Relaxed point defects in Bi2Se3O9 (P21/c)

Each is one defect in a periodic cell, named by the atoms that it adds and removes. Nearby atoms may have rearranged, and its site needn't be the most stable one. Unless it was free, the lattice is the bulk crystal's, which may come from another functional.

Al in place of one Se atom (AlBi16O72Se23, charge +3), loosely relaxed in r2SCAN:
112
Lattice="0 -9.4704 0 -13.5429 0 -0.0029 -6.3878 0 -13.6421" pbc="T T T"
O -15.639 -8.316 -13.486
Se -15.962 -5.427 -13.472
O -16.033 -3.733 -13.422
Se -15.603 -0.545 -13.387
Al -18.975 -6.577 -12.882
O -7.638 -2.148 -12.707
O -17.422 -5.809 -12.534
O -9.725 -8.397 -12.445
O -9.957 -3.764 -12.391
O -6.98 -5.849 -12.332
O -16.765 -0.759 -12.11
Se -13.137 -7.548 -11.877
Se -6.359 -1.329 -11.938
Se -13.151 -2.799 -11.814
O -13.069 -9.182 -11.46
Bi -9.554 -1.7 -11.525
Bi -9.758 -6.388 -11.438
O -13.134 -4.457 -11.44
O -5.7 -7.506 -11.335
O -5.567 -2.575 -11.068
O -6.611 -6.381 -10.999
Bi -16.806 -2.913 -11.014
Bi -16.594 -7.919 -10.855
O -14.417 -6.969 -10.896
O -11.852 -6.887 -10.878
O -14.458 -2.177 -10.905
O -11.904 -2.188 -10.786
O -7.39 -0.686 -10.677
O -8.945 -3.149 -9.868
O -9.08 -7.742 -9.694
O -15.434 -4.636 -9.623
O -17.969 -4.533 -9.557
O -17.966 -9.308 -9.541
O -15.456 -9.291 -9.466
Bi -13.101 -5.312 -9.353
Bi -13.018 -0.655 -9.375
O -10.72 -5.029 -9.33
O -10.768 -0.258 -9.278
Bi -6.854 -8.838 -8.916
O -16.772 -6.84 -8.902
O -16.725 -2.101 -8.902
Bi -6.693 -4.032 -8.83
Se -16.695 -5.162 -8.592
Se -9.966 -3.679 -8.561
Se -16.747 -0.458 -8.495
Se -10.039 -8.436 -8.412
O -13.074 -7.915 -8.287
O -13.109 -3.188 -8.268
O -6.498 -1.485 -8.09
O -6.491 -6.158 -8.034
O -8.715 -9.246 -7.688
O -8.68 -4.375 -7.681
Se -14.266 -7.638 -7.094
Se -14.301 -2.929 -7.061
O -14.127 -5.918 -6.968
O -14.188 -1.21 -6.948
O -5.787 -3.553 -6.796
O -5.78 -8.294 -6.704
Se -5.656 -6.573 -6.579
Se -5.677 -1.82 -6.606
O -11.241 -4.899 -5.915
O -11.243 -0.266 -5.945
O -13.498 -8.045 -5.61
O -13.499 -3.291 -5.586
O -6.825 -1.577 -5.39
O -6.81 -6.326 -5.345
Se -9.903 -5.698 -5.238
Se -9.958 -1 -5.116
Se -3.174 -8.991 -5.002
Se -3.177 -4.274 -5.017
Bi -13.15 -5.375 -4.714
O -3.188 -2.609 -4.655
Bi -13.212 -0.664 -4.742
O -3.2 -7.333 -4.636
O -9.221 -9.149 -4.273
Bi -6.757 -8.803 -4.252
O -9.179 -4.454 -4.307
Bi -6.872 -4.085 -4.193
O -4.489 -4.878 -4.099
O -4.494 -0.142 -4.101
O -10.867 -6.501 -4.006
O -1.938 -4.881 -3.983
O -1.941 -0.129 -3.964
O -10.977 -1.599 -3.832
O -12.601 -8.657 -2.97
O -12.583 -4.014 -2.967
O -8.072 -7.275 -2.875
O -8.053 -2.532 -2.829
O -5.553 -7.257 -2.714
O -5.514 -2.525 -2.716
Bi -3.218 -6.383 -2.597
Bi -3.172 -1.723 -2.576
O -14.382 -2.082 -2.549
Bi -10.226 -7.906 -2.416
O -14.414 -6.81 -2.426
Bi -10.425 -3.004 -2.155
O -6.827 -0.243 -2.184
O -6.868 -5.005 -2.142
Se -13.73 -8.203 -1.765
Se -6.857 -6.664 -1.79
Se -6.815 -1.9 -1.802
Se -13.62 -3.358 -1.706
O -3.149 -8.572 -1.483
O -10.108 -5.735 -1.404
O -3.184 -3.912 -1.435
O -10.057 -0.931 -1.192
O -12.328 -2.556 -0.939
O -12.506 -7.445 -0.732
Se -4.254 -8.834 -0.217
Se -4.363 -4.154 -0.221
O -4.139 -1.073 -0.101
O -4.256 -5.873 -0.046

Al in place of one Se atom (AlBi16O72Se23, charge -2, atomic moments summing to 0.8 μB), loosely relaxed in r2SCAN:
112
Lattice="0 -9.4704 0 -13.5429 0 -0.0029 -6.3878 0 -13.6421" pbc="T T T"
O -15.814 -8.303 -13.543
O -15.904 -2.762 -13.409
Se -15.64 -0.591 -13.422
O -7.576 -6.899 -12.934
Se -16.908 -5.585 -12.947
O -18.586 -5.3 -12.796
O -7.588 -2.117 -12.773
O -9.876 -8.588 -12.484
O -9.838 -3.762 -12.507
Se -6.282 -1.301 -12.027
O -16.729 -0.684 -12.032
Al -6.228 -6.399 -11.95
Se -13.034 -7.548 -11.821
Se -13.063 -2.775 -11.841
Bi -9.22 -6.379 -11.711
Bi -9.49 -1.67 -11.559
O -13.049 -4.437 -11.507
O -13.082 -9.207 -11.4
Bi -16.624 -2.859 -11.221
O -5.471 -2.539 -11.183
O -5.388 -7.65 -11.071
O -14.34 -6.884 -10.959
O -14.351 -2.174 -10.88
Bi -16.816 -8.004 -10.849
O -11.799 -6.932 -10.806
O -7.226 -5.456 -10.81
O -11.81 -2.182 -10.82
O -7.293 -0.673 -10.742
O -8.776 -7.816 -9.93
O -17.914 -4.748 -9.854
O -8.898 -3.066 -9.874
O -15.374 -4.692 -9.691
Bi -13.027 -5.427 -9.471
O -17.804 -9.427 -9.425
O -15.291 -9.4 -9.373
O -10.719 -4.951 -9.376
O -10.618 -0.203 -9.395
Bi -12.952 -0.624 -9.347
Bi -6.695 -4.188 -9.2
Bi -6.65 -8.77 -9.035
O -16.574 -2.223 -8.908
O -16.688 -6.874 -8.823
Se -9.852 -8.324 -8.653
Se -16.695 -5.171 -8.721
Se -9.894 -3.708 -8.568
Se -16.538 -0.612 -8.421
O -13.021 -3.176 -8.253
O -13.013 -7.919 -8.249
O -6.39 -6.221 -8.105
O -6.466 -1.421 -8.061
O -8.604 -4.546 -7.855
O -8.615 -9.054 -7.753
Se -14.214 -7.661 -7.043
Se -14.196 -2.97 -7.044
O -14.12 -5.955 -6.933
O -14.162 -1.245 -6.916
O -5.692 -8.216 -6.613
Se -5.612 -6.504 -6.597
O -5.747 -3.474 -6.591
Se -5.675 -1.763 -6.587
O -11.216 -5.071 -5.949
O -11.225 -0.319 -5.865
O -13.417 -8.051 -5.569
O -13.383 -3.314 -5.564
O -6.828 -6.197 -5.421
O -6.872 -1.447 -5.383
Se -3.225 -8.997 -5.054
Se -9.931 -5.825 -5.114
Se -3.199 -4.303 -5.053
Se -9.955 -1.077 -5.015
O -3.202 -7.343 -4.668
O -3.17 -2.636 -4.698
Bi -13.105 -5.422 -4.639
Bi -13.16 -0.704 -4.646
O -9.138 -4.492 -4.399
Bi -6.846 -4.083 -4.324
O -9.206 -9.221 -4.212
Bi -6.849 -8.804 -4.238
O -4.501 -4.884 -4.108
O -4.523 -0.128 -4.112
O -1.97 -0.147 -4.054
O -1.948 -4.908 -4.036
O -10.942 -6.353 -3.798
O -10.974 -1.686 -3.754
O -12.608 -8.794 -2.919
O -12.628 -4.069 -2.875
O -8.093 -7.237 -2.77
O -8.088 -2.486 -2.783
O -5.513 -2.5 -2.784
O -5.537 -7.22 -2.71
Bi -3.15 -6.452 -2.578
Bi -3.176 -1.708 -2.628
O -14.336 -6.841 -2.485
O -14.379 -2.088 -2.549
O -6.841 -4.953 -2.215
O -6.798 -0.245 -2.179
Bi -10.385 -7.914 -2.049
Se -6.839 -6.594 -1.785
Bi -10.336 -2.986 -1.839
Se -6.792 -1.916 -1.817
Se -13.642 -3.365 -1.661
Se -13.649 -8.169 -1.641
O -3.183 -8.636 -1.532
O -3.16 -3.857 -1.541
O -10.182 -0.785 -1.247
O -10.181 -5.664 -0.955
O -12.362 -2.537 -0.882
O -12.31 -7.519 -0.807
Se -4.327 -8.929 -0.282
Se -4.31 -4.137 -0.302
O -4.184 -5.848 -0.245
O -4.211 -1.184 -0.232

Al in place of one Se atom (AlBi16O72Se23, atomic moments summing to 0.9 μB), loosely relaxed in r2SCAN:
112
Lattice="0 -9.4704 0 -13.5429 0 -0.0029 -6.3878 0 -13.6421" pbc="T T T"
O -15.668 -8.327 -13.553
Se -15.556 -0.54 -13.369
Se -16.736 -5.519 -13.086
O -16.22 -3.891 -13.051
O -7.547 -6.684 -12.828
O -18.413 -5.279 -12.758
O -7.578 -2.131 -12.753
O -9.804 -8.491 -12.467
O -9.866 -3.741 -12.469
O -16.732 -0.76 -12.111
Se -6.289 -1.334 -11.978
Al -6.086 -6.294 -11.906
Se -13.063 -7.518 -11.806
Se -13.079 -2.799 -11.819
Bi -9.335 -6.342 -11.628
Bi -9.513 -1.65 -11.557
O -13.003 -4.454 -11.471
O -13.091 -9.186 -11.411
O -5.384 -7.624 -11.014
O -5.552 -2.569 -11.043
O -14.346 -6.881 -10.896
O -7.179 -5.346 -10.853
Bi -16.729 -2.874 -10.89
O -14.373 -2.209 -10.878
Bi -16.803 -8.048 -10.841
O -11.801 -6.913 -10.802
O -11.818 -2.156 -10.828
O -7.315 -0.61 -10.763
O -8.783 -7.757 -9.89
O -8.922 -3.058 -9.845
O -15.439 -4.66 -9.653
O -17.951 -4.603 -9.662
O -17.804 -9.46 -9.438
O -15.31 -9.423 -9.386
Bi -12.997 -5.418 -9.441
Bi -12.934 -0.621 -9.367
O -10.615 -0.185 -9.422
O -10.694 -4.971 -9.339
Bi -6.655 -8.741 -9.053
Bi -6.748 -4.13 -9.109
O -16.759 -6.879 -8.866
O -16.597 -2.192 -8.662
Se -9.857 -8.331 -8.624
Se -16.692 -5.198 -8.621
Se -9.929 -3.671 -8.547
Se -16.542 -0.535 -8.351
O -13.009 -7.902 -8.256
O -13.037 -3.162 -8.268
O -6.451 -6.205 -8.111
O -6.469 -1.476 -8.148
O -8.615 -9.084 -7.759
O -8.633 -4.446 -7.763
Se -14.227 -7.664 -7.072
Se -14.229 -2.974 -7.069
O -14.147 -5.954 -6.931
O -14.209 -1.249 -6.924
O -5.721 -3.516 -6.73
Se -5.68 -1.799 -6.664
O -5.675 -8.216 -6.647
Se -5.646 -6.503 -6.61
O -11.231 -5.032 -5.904
O -11.248 -0.331 -5.891
O -13.459 -8.07 -5.588
O -13.419 -3.323 -5.584
O -6.845 -6.233 -5.414
O -6.849 -1.506 -5.443
Se -9.935 -5.779 -5.096
Se -9.935 -1.058 -5.101
Se -3.219 -8.98 -5.03
Se -3.203 -4.269 -5.043
Bi -13.172 -5.406 -4.678
O -3.176 -2.606 -4.676
Bi -13.223 -0.701 -4.695
O -3.193 -7.326 -4.649
O -9.204 -9.211 -4.294
Bi -6.825 -8.788 -4.27
O -9.203 -4.457 -4.286
Bi -6.841 -4.065 -4.3
O -4.51 -4.854 -4.112
O -4.523 -0.113 -4.101
O -1.951 -4.884 -4.025
O -1.966 -0.136 -4.023
O -10.944 -6.407 -3.811
O -10.936 -1.695 -3.794
O -12.628 -8.777 -2.989
O -12.57 -4.022 -2.937
O -8.073 -2.502 -2.886
O -8.119 -7.228 -2.844
O -5.521 -2.505 -2.773
O -5.569 -7.234 -2.718
Bi -3.158 -6.427 -2.577
O -14.39 -2.095 -2.564
Bi -3.181 -1.707 -2.608
O -14.358 -6.825 -2.478
Bi -10.391 -7.859 -2.156
O -6.851 -4.949 -2.227
Bi -10.392 -3.059 -2.16
O -6.83 -0.239 -2.204
Se -6.831 -1.903 -1.859
Se -6.883 -6.598 -1.82
Se -13.647 -8.18 -1.699
Se -13.591 -3.329 -1.683
O -3.166 -8.584 -1.505
O -3.154 -3.845 -1.506
O -9.982 -1.02 -1.153
O -10.206 -5.772 -1.125
O -12.294 -2.463 -1.003
O -12.328 -7.526 -0.852
Se -4.311 -4.135 -0.275
Se -4.297 -8.862 -0.248
O -4.165 -5.845 -0.185
O -4.186 -1.112 -0.165

Al in place of one Se atom (AlBi16O72Se23, charge +2, atomic moments summing to 0.8 μB), loosely relaxed in r2SCAN:
112
Lattice="0 -9.4704 0 -13.5429 0 -0.0029 -6.3878 0 -13.6421" pbc="T T T"
O -15.641 -8.352 -13.527
Se -15.979 -5.506 -13.354
Se -15.57 -0.571 -13.351
O -16.125 -3.807 -13.301
O -7.466 -6.516 -12.674
O -7.627 -2.177 -12.734
Al -19.012 -6.779 -12.636
O -9.824 -8.341 -12.481
O -17.389 -5.97 -12.42
O -6.698 -5.391 -12.449
O -9.999 -3.707 -12.443
O -16.744 -0.792 -12.096
Se -6.315 -1.362 -12.016
Se -13.135 -7.532 -11.81
Se -13.098 -2.781 -11.765
Bi -9.816 -6.309 -11.478
Bi -9.542 -1.649 -11.543
O -13.111 -9.175 -11.382
O -13.059 -4.443 -11.407
O -5.395 -7.793 -11.219
O -5.537 -2.585 -11.103
Bi -16.763 -2.921 -10.929
Bi -16.786 -8.024 -10.832
O -14.358 -6.882 -10.85
O -11.826 -6.908 -10.809
O -14.401 -2.191 -10.838
O -11.842 -2.159 -10.755
O -7.33 -0.666 -10.759
O -8.921 -7.664 -9.866
O -8.95 -3.131 -9.916
O -15.452 -4.697 -9.606
O -17.981 -4.52 -9.553
O -17.848 -9.448 -9.419
O -10.664 -0.16 -9.388
O -15.328 -9.385 -9.316
Bi -13.13 -5.346 -9.342
O -10.703 -5.01 -9.311
Bi -12.967 -0.614 -9.318
Bi -6.657 -8.747 -9.143
O -16.885 -6.862 -8.863
Bi -6.702 -3.939 -8.831
O -16.616 -2.196 -8.772
Se -9.875 -8.352 -8.554
Se -16.731 -5.197 -8.57
Se -9.97 -3.635 -8.59
Se -16.59 -0.55 -8.365
O -13.027 -7.892 -8.224
O -13.1 -3.195 -8.21
O -6.482 -1.491 -8.168
O -6.516 -6.111 -8.07
O -8.566 -9.142 -7.836
O -8.675 -4.28 -7.68
Se -14.236 -7.646 -7.038
Se -14.265 -2.941 -6.991
O -14.137 -5.928 -6.908
O -14.166 -1.221 -6.851
O -5.802 -3.515 -6.792
O -5.756 -8.237 -6.719
Se -5.703 -1.77 -6.66
Se -5.682 -6.525 -6.614
O -11.265 -4.949 -5.877
O -11.259 -0.35 -5.894
O -13.464 -8.046 -5.553
O -13.451 -3.297 -5.515
O -6.871 -1.5 -5.464
O -6.854 -6.283 -5.381
Se -9.937 -5.747 -5.183
Se -3.209 -8.964 -5.017
Se -3.205 -4.271 -5.025
Se -9.975 -1.052 -5.04
Bi -13.168 -5.391 -4.658
O -3.204 -2.603 -4.667
Bi -13.224 -0.672 -4.671
O -3.196 -7.313 -4.625
Bi -6.803 -8.785 -4.306
O -9.196 -4.481 -4.295
O -9.241 -9.175 -4.248
Bi -6.901 -4.091 -4.246
O -4.518 -4.866 -4.105
O -4.535 -0.113 -4.125
O -1.965 -4.874 -3.986
O -1.98 -0.134 -3.99
O -10.893 -6.498 -3.918
O -10.987 -1.63 -3.737
O -12.623 -8.655 -2.87
O -8.109 -7.262 -2.879
O -12.602 -4.042 -2.901
O -8.089 -2.523 -2.874
O -5.54 -2.508 -2.758
O -5.58 -7.238 -2.736
Bi -3.228 -6.379 -2.58
Bi -3.202 -1.703 -2.6
O -14.406 -2.089 -2.538
O -14.421 -6.787 -2.353
Bi -10.244 -7.915 -2.316
O -6.892 -4.986 -2.189
O -6.855 -0.233 -2.237
Bi -10.442 -3.054 -2.084
Se -6.851 -1.888 -1.856
Se -6.883 -6.642 -1.815
Se -13.734 -8.171 -1.656
Se -13.649 -3.354 -1.668
O -3.192 -8.556 -1.507
O -3.209 -3.873 -1.472
O -10.097 -5.796 -1.308
O -10.011 -1.011 -1.148
O -12.353 -2.538 -0.918
O -12.499 -7.446 -0.632
Se -4.319 -8.813 -0.254
Se -4.405 -4.097 -0.271
O -4.322 -5.817 -0.105
O -4.181 -1.049 -0.116

In in place of one Se atom (Bi16InO72Se23, charge -3), loosely relaxed in r2SCAN:
112
Lattice="0 -9.4704 0 -13.5429 0 -0.0029 -6.3878 0 -13.6421" pbc="T T T"
O -15.615 -8.213 -13.597
O -15.676 -3.557 -13.545
Se -15.62 -5.266 -13.413
Se -15.618 -0.457 -13.352
O -7.634 -6.955 -12.839
O -7.602 -2.273 -12.736
O -9.906 -3.818 -12.465
O -9.888 -8.542 -12.445
O -16.793 -5.507 -12.189
Se -6.352 -6.106 -12.119
O -16.779 -0.537 -12.135
Se -13.092 -7.576 -11.891
Se -13.081 -2.745 -11.877
Se -6.296 -1.526 -11.859
O -13.075 -4.429 -11.597
O -13.107 -9.228 -11.473
Bi -9.58 -6.414 -11.515
Bi -9.413 -1.712 -11.502
O -5.541 -7.318 -11.219
Bi -16.801 -7.755 -10.984
O -14.398 -6.945 -10.982
O -5.633 -2.836 -11.011
O -14.401 -2.17 -10.956
O -11.852 -6.956 -10.903
O -7.395 -5.413 -10.894
O -11.858 -2.196 -10.801
Bi -16.63 -3.3 -10.744
O -7.369 -0.799 -10.708
O -9.049 -7.781 -9.822
O -8.972 -3.102 -9.825
O -15.318 -4.566 -9.712
O -17.968 -9.306 -9.617
O -15.418 -9.336 -9.539
Bi -13.34 -5.306 -9.522
O -10.724 -5.046 -9.486
Bi -13.068 -0.664 -9.397
O -4.411 -4.639 -9.309
O -10.752 -0.247 -9.258
Bi -6.811 -4.31 -8.981
O -16.629 -6.96 -8.831
O -16.704 -2.101 -8.817
Bi -6.737 -8.682 -8.695
Se -10.046 -3.766 -8.605
Se -16.72 -0.418 -8.573
Se -10.05 -8.337 -8.516
O -13.103 -7.98 -8.265
O -6.649 -6.358 -8.313
O -13.121 -3.167 -8.286
Se -16.967 -5.434 -8.102
O -6.518 -1.518 -8.029
O -8.802 -4.525 -7.731
O -8.767 -9.014 -7.615
Se -14.268 -7.689 -7.06
Se -14.305 -2.925 -7.079
O -14.164 -5.976 -6.949
O -14.2 -1.211 -6.942
O -5.78 -8.519 -6.665
In -5.429 -6.427 -6.621
O -5.894 -3.619 -6.577
Se -5.738 -1.866 -6.565
O -11.256 -4.976 -5.949
O -11.282 -0.25 -5.939
O -13.457 -8.049 -5.58
O -13.494 -3.324 -5.612
O -6.903 -1.491 -5.372
Se -9.937 -5.742 -5.186
Se -9.936 -0.96 -5.163
Se -3.225 -9.04 -5.077
O -6.797 -6.284 -5.104
Se -3.143 -4.248 -5.013
O -3.3 -7.352 -4.767
Bi -13.145 -5.399 -4.692
Bi -13.177 -0.659 -4.665
O -3.124 -2.601 -4.622
Bi -6.794 -8.701 -4.455
O -9.192 -9.097 -4.401
O -9.199 -4.44 -4.36
Bi -6.854 -4.26 -4.274
O -4.447 -4.883 -4.109
O -4.502 -0.15 -4.108
O -1.908 -4.909 -4.024
O -1.955 -0.078 -4.038
O -10.92 -6.396 -3.897
O -10.904 -1.582 -3.843
O -12.598 -8.763 -2.968
O -12.587 -3.986 -3.004
O -8.061 -7.245 -2.769
O -8.062 -2.487 -2.771
O -5.471 -7.261 -2.702
O -5.456 -2.477 -2.694
Bi -3.2 -6.483 -2.609
Bi -3.223 -1.686 -2.553
O -14.367 -6.836 -2.512
O -14.359 -2.058 -2.515
O -6.789 -0.21 -2.225
Bi -10.294 -7.743 -2.135
O -6.787 -5.024 -2.096
Bi -10.291 -2.948 -2.098
Se -6.786 -6.692 -1.76
Se -6.786 -1.842 -1.809
Se -13.588 -8.115 -1.68
Se -13.579 -3.351 -1.709
O -3.145 -8.603 -1.48
O -3.142 -3.85 -1.501
O -10.068 -5.65 -1.232
O -10.065 -0.882 -1.172
O -12.288 -7.322 -0.925
O -12.287 -2.573 -0.929
Se -4.317 -8.905 -0.258
O -4.2 -5.877 -0.26
Se -4.325 -4.157 -0.293
O -4.183 -1.145 -0.206

In in place of one Se atom (Bi16InO72Se23, charge -1), loosely relaxed in r2SCAN:
112
Lattice="0 -9.4704 0 -13.5429 0 -0.0029 -6.3878 0 -13.6421" pbc="T T T"
O -15.738 -8.334 -13.515
Se -15.586 -0.552 -13.351
O -7.713 -6.689 -13.291
Se -15.941 -5.444 -13.265
O -15.962 -3.733 -13.299
O -7.599 -2.173 -12.784
O -9.81 -8.584 -12.49
O -9.905 -3.774 -12.505
In -5.913 -6.394 -12.357
O -17.328 -5.769 -12.254
O -16.735 -0.808 -12.085
Se -6.301 -1.376 -12.023
Se -13.051 -7.53 -11.784
Bi -9.145 -6.285 -11.78
Se -13.1 -2.796 -11.809
Bi -9.533 -1.666 -11.552
O -13.066 -4.456 -11.469
O -13.102 -9.203 -11.391
O -5.52 -2.637 -11.159
O -5.422 -7.886 -11.031
O -7.212 -5.395 -10.951
O -14.357 -6.898 -10.896
Bi -16.723 -2.974 -10.932
Bi -16.828 -8.004 -10.837
O -11.818 -6.927 -10.759
O -14.375 -2.201 -10.843
O -11.833 -2.183 -10.808
O -7.315 -0.735 -10.75
O -8.72 -7.803 -10.006
O -8.982 -3.093 -9.869
O -15.444 -4.696 -9.645
O -17.963 -4.569 -9.596
O -10.602 -0.19 -9.495
Bi -13.013 -5.43 -9.429
Bi -12.926 -0.628 -9.351
O -17.795 -0.009 -9.374
O -15.278 -9.407 -9.33
O -10.775 -4.952 -9.307
Bi -6.804 -4.213 -9.211
Bi -6.648 -8.779 -9.102
Se -9.844 -8.291 -8.755
O -16.822 -6.876 -8.849
O -16.55 -2.231 -8.788
Se -16.7 -5.198 -8.598
Se -9.959 -3.681 -8.529
Se -16.521 -0.585 -8.359
O -13.012 -7.887 -8.199
O -13.062 -3.126 -8.217
O -6.484 -6.267 -8.142
O -6.531 -1.487 -8.081
O -8.657 -9.022 -7.804
O -8.681 -4.52 -7.798
Se -14.237 -7.653 -7.029
Se -14.232 -2.929 -7
O -14.179 -5.94 -6.904
O -14.2 -1.209 -6.829
O -5.701 -8.196 -6.587
Se -5.684 -6.484 -6.627
O -5.756 -3.493 -6.564
Se -5.712 -1.78 -6.623
O -11.27 -5.033 -5.907
O -11.297 -0.286 -5.837
O -13.473 -8.017 -5.526
O -13.417 -3.293 -5.523
O -6.894 -6.174 -5.448
O -6.894 -1.457 -5.393
Se -9.959 -5.77 -5.119
Se -3.256 -8.958 -5.038
Se -3.246 -4.265 -5.047
Se -9.995 -1.025 -5.046
Bi -13.208 -5.393 -4.656
O -3.196 -2.605 -4.681
O -3.226 -7.313 -4.641
Bi -13.251 -0.627 -4.594
Bi -6.839 -8.81 -4.294
O -9.233 -4.449 -4.313
Bi -6.851 -4.061 -4.323
O -9.257 -9.181 -4.232
O -4.54 -4.849 -4.088
O -4.555 -0.108 -4.104
O -1.987 -4.878 -4.037
O -2.002 -0.122 -4.032
O -10.956 -6.417 -3.823
O -10.985 -1.655 -3.741
O -12.615 -4.029 -2.906
O -12.649 -8.711 -2.817
O -8.138 -7.247 -2.826
O -5.581 -7.223 -2.755
O -8.109 -2.501 -2.832
O -5.547 -2.492 -2.777
Bi -3.223 -1.691 -2.602
O -14.386 -6.765 -2.535
Bi -3.204 -6.401 -2.545
O -14.391 -2.061 -2.508
Bi -10.377 -7.831 -2.178
O -6.884 -4.972 -2.208
O -6.85 -0.238 -2.206
Bi -10.398 -3.054 -2.102
Se -6.878 -6.621 -1.816
Se -6.845 -1.899 -1.836
Se -13.641 -3.347 -1.663
Se -13.721 -8.021 -1.597
O -3.201 -8.613 -1.542
O -3.197 -3.838 -1.531
O -10.109 -5.731 -1.21
O -10.043 -1.005 -1.133
O -12.328 -2.576 -0.891
O -12.4 -7.261 -0.758
Se -4.314 -8.896 -0.26
O -4.323 -5.813 -0.273
Se -4.38 -4.102 -0.31
O -4.236 -1.156 -0.229

In in place of one Se atom (Bi16InO72Se23, charge +1), loosely relaxed in r2SCAN:
112
Lattice="0 -9.4704 0 -13.5429 0 -0.0029 -6.3878 0 -13.6421" pbc="T T T"
O -15.703 -8.35 -13.515
Se -15.876 -5.453 -13.312
O -15.952 -3.748 -13.34
Se -15.58 -0.57 -13.342
O -7.79 -6.199 -13.005
O -7.606 -2.175 -12.755
O -9.813 -8.414 -12.497
In -19.246 -6.508 -12.527
O -10.005 -3.744 -12.457
O -17.229 -5.805 -12.254
O -16.741 -0.812 -12.083
Se -6.296 -1.379 -12.014
Se -13.083 -7.528 -11.799
O -7.292 -5.334 -11.788
Se -13.092 -2.791 -11.776
Bi -9.577 -6.273 -11.618
Bi -9.529 -1.674 -11.549
O -13.072 -9.187 -11.389
O -13.065 -4.451 -11.423
O -5.524 -2.606 -11.099
O -5.42 -7.838 -11.019
O -14.348 -6.906 -10.859
Bi -16.731 -2.97 -10.936
Bi -16.777 -8.004 -10.805
O -11.8 -6.897 -10.819
O -14.381 -2.189 -10.833
O -11.829 -2.178 -10.766
O -7.316 -0.68 -10.766
O -8.78 -7.705 -9.935
O -8.954 -3.097 -9.881
O -15.432 -4.699 -9.607
O -17.97 -4.537 -9.537
O -10.614 -0.147 -9.466
O -17.815 -9.462 -9.368
Bi -13.037 -5.396 -9.377
O -15.297 -9.388 -9.332
O -10.692 -4.983 -9.269
Bi -12.919 -0.609 -9.342
Bi -6.646 -8.728 -9.161
Bi -6.734 -3.98 -8.878
O -16.834 -6.867 -8.842
O -16.571 -2.22 -8.801
Se -9.841 -8.305 -8.655
Se -16.699 -5.193 -8.565
Se -9.972 -3.611 -8.55
Se -16.537 -0.577 -8.364
O -13.005 -7.889 -8.23
O -13.058 -3.205 -8.215
O -6.522 -1.59 -8.185
O -6.519 -6.176 -8.065
O -8.599 -9.08 -7.822
O -8.665 -4.272 -7.667
Se -14.223 -7.661 -7.047
Se -14.243 -2.973 -7.02
O -14.135 -5.946 -6.903
O -14.179 -1.25 -6.875
O -5.804 -3.572 -6.801
Se -5.712 -1.826 -6.689
O -5.724 -8.237 -6.639
Se -5.683 -6.525 -6.593
O -11.256 -4.989 -5.864
O -11.265 -0.37 -5.893
O -13.457 -8.075 -5.564
O -13.447 -3.318 -5.527
O -6.859 -1.542 -5.473
O -6.87 -6.274 -5.37
Se -9.945 -5.778 -5.128
Se -3.222 -8.966 -5.023
Se -3.214 -4.279 -5.03
Se -9.971 -1.059 -5.041
O -3.222 -2.611 -4.683
Bi -13.224 -0.712 -4.695
O -3.196 -7.318 -4.619
Bi -13.18 -5.405 -4.649
Bi -6.817 -8.793 -4.305
O -9.198 -4.489 -4.278
Bi -6.9 -4.097 -4.25
O -9.259 -9.181 -4.243
O -4.523 -4.872 -4.105
O -4.544 -0.112 -4.118
O -1.967 -4.863 -3.991
O -1.984 -0.149 -4.017
O -10.919 -6.461 -3.843
O -10.984 -1.66 -3.746
O -12.616 -8.725 -2.92
O -12.619 -4.039 -2.898
O -8.097 -2.526 -2.861
O -8.115 -7.272 -2.85
O -5.577 -7.249 -2.757
O -5.548 -2.507 -2.754
Bi -3.215 -6.385 -2.572
Bi -3.211 -1.713 -2.605
O -14.409 -6.824 -2.481
O -14.403 -2.079 -2.502
Bi -10.291 -7.891 -2.233
O -6.886 -4.997 -2.192
O -6.858 -0.24 -2.222
Bi -10.422 -3.056 -2.084
Se -6.87 -6.654 -1.812
Se -6.856 -1.894 -1.842
Se -13.71 -8.171 -1.72
Se -13.653 -3.362 -1.653
O -3.179 -8.559 -1.522
O -3.22 -3.859 -1.487
O -10.118 -5.784 -1.217
O -10.031 -1.01 -1.138
O -12.341 -2.579 -0.885
O -12.447 -7.411 -0.771
Se -4.309 -8.841 -0.267
Se -4.425 -4.095 -0.292
O -4.373 -5.815 -0.171
O -4.171 -1.084 -0.169
